Relaxed crystal structures

FeS (P63/mmc), relaxed in r2SCAN:
{"group": "P6_3/mmc", "cell": {"a": 3.454, "c": 5.806}, "sites": [["Fe", "2a", 0, 0, 0], ["S", "2c", "1/3", "2/3", 0.25]]}
